Relaxed structures: Pm-3m NiAl(110) on P6422 TaSi2(10-10)

8 cells of NiAl(110) on 3 of TaSi2(10-10), with [1-10] along [1-21-3]; the film is strained by +2.2% and −0.7% in the plane and −0.4% along its normal. The learned potential PET-MAD placed the film on the substrate, for up to three pairs of terminations. DFT then relaxed up to 6 Å on each side of the interface, with the rest of the substrate held and the rest of the film rigid, and the same atoms of each slab alone.

The interface (48 Al, 48 Ni, 54 Si and 27 Ta atoms), relaxed in r2SCAN+rVV10:
177
Lattice="4.7672 6.5525 0 -9.5344 6.5525 0 0 0 38.4" pbc="T T F"
Si -3.395 2.404 7.663
Si 1.372 2.404 7.663
Si -6.132 6.343 7.667
Si -1.365 6.343 7.667
Si 3.402 6.343 7.667
Si -3.395 8.957 7.663
Si -4.768 4.369 8.091
Si -0.001 4.369 8.091
Si -4.768 10.921 8.091
Ta -1.13 2.18 8.822
Ta -8.403 6.559 8.818
Ta -3.635 6.559 8.818
Ta 1.132 6.559 8.818
Ta -5.897 8.733 8.822
Ta -1.13 8.733 8.822
Si -2.383 4.37 9.443
Si 2.384 4.37 9.443
Si -2.383 10.922 9.443
Si 1.273 2.169 10.248
Si -6.037 6.571 10.249
Si -1.269 6.571 10.249
Si 3.498 6.571 10.249
Si -3.494 8.721 10.248
Si 1.273 8.721 10.248
Ta -4.77 4.369 10.867
Ta -0.003 4.369 10.867
Ta -4.77 10.921 10.867
Si -1.238 2.205 11.523
Si -8.296 6.534 11.52
Si -3.529 6.534 11.52
Si 1.238 6.534 11.52
Si -6.005 8.757 11.523
Si -1.238 8.757 11.523
Si -2.385 4.369 12.136
Si 2.382 4.369 12.136
Si -2.385 10.922 12.136
Ta 1.192 2.184 12.901
Ta -5.959 6.553 12.901
Ta -1.192 6.553 12.901
Ta 3.575 6.553 12.901
Ta -3.575 8.737 12.901
Ta 1.192 8.737 12.901
Si -4.769 4.364 13.635
Si -4.769 10.926 13.638
Si 0.003 4.369 13.656
Si -1.133 2.181 14.34
Si -3.646 6.557 14.315
Si 1.138 6.564 14.336
Si -5.907 8.734 14.312
Si -1.126 8.723 14.335
Si -8.411 6.567 14.35
Ta -2.388 4.371 14.943
Ta 2.387 4.381 14.946
Ta -2.388 10.923 14.921
Si -1.143 6.52 15.625
Si -3.634 8.724 15.623
Si 1.165 8.734 15.64
Si 1.137 2.203 15.654
Si -5.924 6.562 15.661
Si 3.617 6.572 15.676
Si -4.767 4.368 16.172
Si -0.002 4.383 16.241
Si -4.774 10.956 16.208
Ta -3.589 6.517 17.013
Ta -1.128 8.676 17.008
Ta -5.968 8.807 16.996
Ta -1.158 2.238 17.054
Ta -8.374 6.572 17.116
Ta 1.138 6.555 17.084
Si -2.488 10.703 17.568
Si -2.391 4.358 17.913
Si 2.434 4.429 17.858
Si -3.747 8.722 18.435
Si 1.244 2.235 18.472
Si -1.327 6.527 18.514
Si 1.147 8.704 18.52
Si 3.517 6.693 18.554
Si -5.668 6.88 18.608
Ta -4.902 4.343 18.808
Ta -4.735 11.055 18.89
Ta 0.09 4.423 18.961
Ni -7.154 5.304 19.417
Ni -3.431 7.089 19.995
Al -8.5 6.925 20.328
Ni -5.57 8.768 20.344
Al 1.087 6.609 20.356
Al -1.342 2.727 20.525
Al 2.683 4.459 20.544
Al -1.215 8.156 20.645
Ni 1.108 2.662 20.748
Ni -1.258 5.769 20.74
Ni 1.061 8.952 20.811
Al -3.346 9.723 20.798
Al -3.425 4.787 20.932
Ni 3.469 6.81 20.858
Al -5.731 6.343 20.972
Ni -1.066 10.482 21.104
Al 0.134 4.594 22.328
Ni -7.261 7.256 22.642
Ni -4.865 10.437 22.619
Ni -2.225 3.869 22.719
Al -2.399 6.437 22.722
Ni 0.012 7.124 22.652
Al -4.727 8.034 22.668
Al 2.341 7.96 22.721
Ni -0.076 2.133 22.758
Ni 2.397 5.518 22.79
Ni -2.325 8.917 22.843
Al -7.149 9.599 22.751
Al -2.441 11.365 22.801
Al -4.792 12.842 22.799
Al 0.094 9.605 22.905
Ni -4.774 5.52 22.952
Ni -1.117 5.499 24.642
Al -1.16 3.067 24.742
Ni 1.175 3.935 24.682
Al 1.187 6.35 24.726
Ni -3.573 7.205 24.696
Ni -5.967 8.82 24.72
Al -3.608 9.657 24.743
Al -3.492 4.716 24.779
Al -5.995 6.407 24.768
Ni 3.571 7.168 24.774
Al -8.345 8.008 24.753
Al -1.172 7.969 24.76
Ni 1.231 8.781 24.822
Ni -1.187 10.478 24.791
Al -5.965 11.252 24.752
Ni -3.599 12.105 24.785
Ni 0.005 2.26 26.776
Ni -2.379 3.898 26.776
Al 0.004 4.717 26.767
Ni -4.762 5.536 26.776
Ni 2.388 5.536 26.776
Al -2.379 6.356 26.767
Ni -7.146 7.174 26.776
Ni 0.005 7.174 26.776
Al -4.763 7.994 26.767
Al 2.388 7.994 26.767
Ni -2.379 8.812 26.776
Al -7.147 9.632 26.767
Al 0.004 9.632 26.767
Ni -4.763 10.45 26.776
Al -2.379 11.27 26.767
Al -4.763 12.908 26.767
Ni 1.196 3.899 28.732
Ni -1.188 5.537 28.732
Ni -3.571 7.176 28.732
Ni 3.58 7.176 28.732
Ni -5.955 8.814 28.732
Ni 1.196 8.814 28.732
Ni -1.187 10.452 28.732
Ni -3.571 12.09 28.732
Al -1.187 3.08 28.787
Al -3.571 4.719 28.787
Al -5.955 6.357 28.787
Al 1.196 6.357 28.787
Al -8.338 7.995 28.787
Al -1.187 7.995 28.787
Al -3.571 9.633 28.787
Al -5.955 11.271 28.787
Ni 0.008 2.265 30.694
Ni -2.376 3.903 30.694
Ni -4.759 5.541 30.694
Ni 2.391 5.541 30.694
Ni -7.143 7.179 30.694
Ni 0.008 7.179 30.694
Ni -2.376 8.818 30.694
Ni -4.759 10.456 30.694
Al 0.006 4.723 30.831
Al -2.378 6.361 30.831
Al -4.761 7.999 30.831
Al 2.39 7.999 30.831
Al -7.145 9.637 30.831
Al 0.006 9.637 30.831
Al -2.378 11.275 30.831
Al -4.761 12.914 30.831

The strained slab of Pm-3m NiAl(110) alone (48 Al and 48 Ni atoms), relaxed in r2SCAN+rVV10:
96
Lattice="4.7672 6.5525 0 -9.5344 6.5525 0 0 0 24" pbc="T T F"
Al -1.18 3.112 6.869
Al -3.563 4.75 6.869
Al -5.947 6.388 6.868
Al 1.204 6.388 6.869
Al -8.33 8.026 6.869
Al -1.18 8.026 6.869
Al -3.563 9.664 6.868
Al -5.947 11.302 6.869
Ni 1.204 3.931 7.068
Ni -1.18 5.569 7.068
Ni -3.563 7.207 7.068
Ni 3.588 7.207 7.068
Ni -5.947 8.845 7.068
Ni 1.204 8.845 7.068
Ni -1.18 10.483 7.068
Ni -3.563 12.121 7.068
Ni 0.012 2.292 8.982
Ni -2.372 3.93 8.982
Al 0.012 4.749 8.959
Ni -4.755 5.569 8.982
Ni 2.396 5.569 8.982
Al -2.372 6.388 8.959
Ni -7.139 7.207 8.982
Ni 0.012 7.207 8.982
Al -4.755 8.026 8.959
Al 2.395 8.026 8.959
Ni -2.372 8.845 8.982
Al -7.139 9.664 8.959
Al 0.012 9.664 8.959
Ni -4.755 10.483 8.982
Al -2.372 11.302 8.959
Al -4.755 12.94 8.959
Al -1.18 3.111 10.982
Ni 1.203 3.93 10.964
Al -3.564 4.749 10.982
Ni -1.18 5.568 10.964
Al -5.947 6.387 10.983
Al 1.203 6.387 10.982
Ni -3.564 7.206 10.964
Ni 3.587 7.206 10.964
Al -8.331 8.025 10.983
Al -1.18 8.025 10.983
Ni -5.948 8.844 10.964
Ni 1.203 8.844 10.964
Al -3.564 9.663 10.983
Ni -1.18 10.482 10.964
Al -5.947 11.301 10.983
Ni -3.564 12.12 10.964
Ni 0.012 2.291 13.007
Ni -2.372 3.929 13.007
Al 0.011 4.749 12.998
Ni -4.756 5.567 13.007
Ni 2.395 5.567 13.007
Al -2.373 6.387 12.998
Ni -7.139 7.205 13.007
Ni 0.012 7.205 13.007
Al -4.756 8.025 12.998
Al 2.395 8.025 12.998
Ni -2.372 8.844 13.007
Al -7.14 9.663 12.998
Al 0.011 9.663 12.998
Ni -4.756 10.482 13.007
Al -2.373 11.301 12.998
Al -4.756 12.939 12.998
Al -1.181 3.112 15.017
Ni 1.203 3.931 14.963
Al -3.564 4.75 15.017
Ni -1.181 5.569 14.963
Al -5.948 6.388 15.017
Al 1.203 6.388 15.017
Ni -3.564 7.207 14.963
Ni 3.587 7.207 14.963
Al -8.331 8.026 15.017
Al -1.181 8.026 15.017
Ni -5.948 8.845 14.963
Ni 1.203 8.845 14.963
Al -3.564 9.664 15.017
Ni -1.181 10.483 14.963
Al -5.948 11.302 15.017
Ni -3.564 12.121 14.963
Ni 0.015 2.296 16.925
Ni -2.369 3.934 16.925
Ni -4.753 5.573 16.925
Ni 2.398 5.573 16.925
Ni -7.136 7.211 16.925
Ni 0.015 7.211 16.925
Ni -2.369 8.849 16.925
Ni -4.753 10.487 16.925
Al 0.013 4.754 17.062
Al -2.371 6.392 17.062
Al -4.754 8.03 17.062
Al 2.397 8.03 17.062
Al -7.138 9.669 17.062
Al 0.013 9.669 17.062
Al -2.371 11.307 17.062
Al -4.754 12.945 17.062

The interface (48 Al, 48 Ni, 54 Si and 27 Ta atoms), relaxed in r2SCAN+rVV10:
177
Lattice="4.7672 6.5525 0 -9.5344 6.5525 0 0 0 36" pbc="T T F"
Ta -2.383 4.369 6.504
Ta 2.384 4.369 6.504
Ta -2.383 10.921 6.504
Si 1.293 2.124 6.816
Si -6.05 6.613 6.812
Si -1.283 6.613 6.812
Si 3.484 6.613 6.812
Si -3.474 8.677 6.816
Si 1.293 8.677 6.816
Si -4.766 4.371 7.455
Si 0.001 4.371 7.455
Si -4.766 10.923 7.455
Ta -1.201 2.202 8.27
Ta -8.334 6.541 8.264
Ta -3.567 6.541 8.264
Ta 1.2 6.541 8.264
Ta -5.968 8.754 8.27
Ta -1.201 8.754 8.27
Si -2.383 4.37 9.091
Si 2.384 4.37 9.091
Si -2.383 10.923 9.091
Si 1.231 2.187 9.639
Si -5.997 6.548 9.634
Si -1.23 6.548 9.634
Si 3.538 6.548 9.634
Si -3.537 8.74 9.639
Si 1.231 8.74 9.639
Ta -4.767 4.366 10.346
Ta 0 4.366 10.346
Ta -4.767 10.918 10.346
Si -1.251 2.18 10.971
Si -8.283 6.556 10.967
Si -3.516 6.556 10.967
Si 1.251 6.556 10.967
Si -6.018 8.733 10.971
Si -1.251 8.733 10.971
Si -2.384 4.368 11.613
Si 2.384 4.368 11.613
Si -2.384 10.921 11.613
Ta 1.192 2.184 12.368
Ta -5.959 6.553 12.368
Ta -1.192 6.553 12.368
Ta 3.575 6.553 12.368
Ta -3.575 8.737 12.368
Ta 1.192 8.737 12.368
Si -4.76 4.373 13.129
Si -0.004 4.368 13.099
Si -4.766 10.922 13.127
Si -1.151 2.18 13.785
Si -8.397 6.545 13.769
Si -3.613 6.55 13.784
Si 1.146 6.557 13.777
Si -5.909 8.75 13.774
Si -1.133 8.751 13.775
Ta -2.374 4.365 14.422
Ta 2.372 4.374 14.396
Ta -2.378 10.925 14.395
Si -5.882 6.566 15.042
Si 1.12 2.173 15.061
Si -1.119 6.568 15.06
Si 3.632 6.558 15.085
Si -3.64 8.747 15.065
Si 1.131 8.735 15.086
Si -0.003 4.362 15.687
Si -4.763 10.926 15.743
Si -4.757 4.379 15.773
Ta -8.322 6.546 16.5
Ta 1.257 6.543 16.528
Ta -3.532 6.592 16.543
Ta -5.965 8.745 16.527
Ta -1.225 8.756 16.517
Ta -1.257 2.175 16.559
Si 2.36 4.321 17.159
Si -2.343 10.968 17.164
Si -2.404 4.378 17.267
Si 1.15 2.304 17.646
Si -5.854 6.367 17.583
Si -1.145 6.418 17.613
Si 3.708 6.319 17.746
Si 1.038 8.875 17.734
Si -3.681 9.015 17.697
Ni 0.034 4.379 18.03
Ni 2.332 7.556 19.114
Ni -4.802 7.501 19.246
Ni -2.436 5.647 19.365
Ni -2.584 10.46 19.395
Al -4.885 4.966 19.515
Al -2.293 8.051 19.524
Al -4.996 10.018 19.547
Al -0.159 1.799 19.642
Al 2.265 5.133 19.639
Al -7.311 6.722 19.554
Ni -0.089 9.099 19.645
Ni -7.3 9.267 19.578
Al -2.382 3.33 19.671
Al 0.091 6.602 19.676
Ni -4.8 12.433 19.666
Ni -3.674 4.222 21.506
Al -1.262 5 21.536
Ni -6.041 5.843 21.533
Al -3.655 6.639 21.454
Ni -8.421 7.468 21.548
Al -6.014 8.285 21.479
Ni -3.641 9.056 21.469
Al -1.303 9.93 21.54
Ni -6.097 10.759 21.547
Al -3.621 11.52 21.531
Al 1.077 3.401 21.58
Al 3.49 6.665 21.579
Ni -1.201 7.452 21.577
Al 1.141 8.3 21.574
Ni -1.259 2.55 21.659
Ni 1.108 5.838 21.684
Al -4.846 5.023 23.541
Ni -2.479 5.85 23.522
Al -7.214 6.648 23.55
Ni -4.828 7.476 23.526
Ni 2.311 7.481 23.549
Al -2.473 8.289 23.539
Ni -7.207 9.088 23.537
Al -4.837 9.912 23.527
Al -0.057 1.724 23.593
Al -2.486 3.397 23.577
Ni -0.092 4.196 23.576
Al 2.322 5 23.601
Al -0.088 6.659 23.606
Ni -0.102 9.124 23.577
Ni -2.459 10.744 23.563
Ni -4.819 12.357 23.562
Ni -1.268 2.555 25.581
Al 1.115 3.375 25.572
Ni -3.652 4.193 25.581
Al -1.269 5.013 25.572
Ni -6.035 5.832 25.581
Ni 1.116 5.832 25.581
Al -3.652 6.651 25.572
Al 3.499 6.651 25.572
Ni -8.419 7.47 25.581
Ni -1.268 7.47 25.581
Al -6.036 8.289 25.572
Al 1.115 8.289 25.572
Ni -3.652 9.108 25.581
Al -1.269 9.927 25.572
Ni -6.035 10.746 25.581
Al -3.652 11.565 25.572
Ni -0.077 4.195 27.538
Ni -2.46 5.833 27.538
Ni -4.844 7.471 27.538
Ni 2.307 7.471 27.538
Ni -7.228 9.109 27.538
Ni -0.077 9.109 27.538
Ni -2.46 10.747 27.538
Ni -4.844 12.385 27.538
Al -0.077 1.738 27.592
Al -2.46 3.376 27.592
Al -4.844 5.014 27.592
Al 2.307 5.014 27.592
Al -7.227 6.652 27.592
Al -0.077 6.652 27.592
Al -2.46 8.29 27.592
Al -4.844 9.928 27.592
Ni -1.265 2.561 29.5
Ni -3.649 4.199 29.5
Ni -6.032 5.837 29.5
Ni 1.119 5.837 29.5
Ni -8.416 7.475 29.5
Ni -1.265 7.475 29.5
Ni -3.649 9.113 29.5
Ni -6.032 10.751 29.5
Al 1.117 3.38 29.636
Al -1.267 5.018 29.636
Al -3.65 6.656 29.636
Al 3.501 6.657 29.636
Al -6.034 8.295 29.636
Al 1.117 8.295 29.636
Al -1.267 9.933 29.636
Al -3.65 11.571 29.636
